Relaxed crystal structures

InAsTe (Pnma), relaxed in r2SCAN+rVV10:
{"group": "Pnma", "cell": {"a": 7.74, "b": 4.087, "c": 11.518}, "sites": [["In", "4c", 0.1693, 0.25, 0.0742], ["As", "4c", 0.0062, 0.25, 0.4291], ["Te", "4c", 0.0423, 0.25, 0.8351]]}
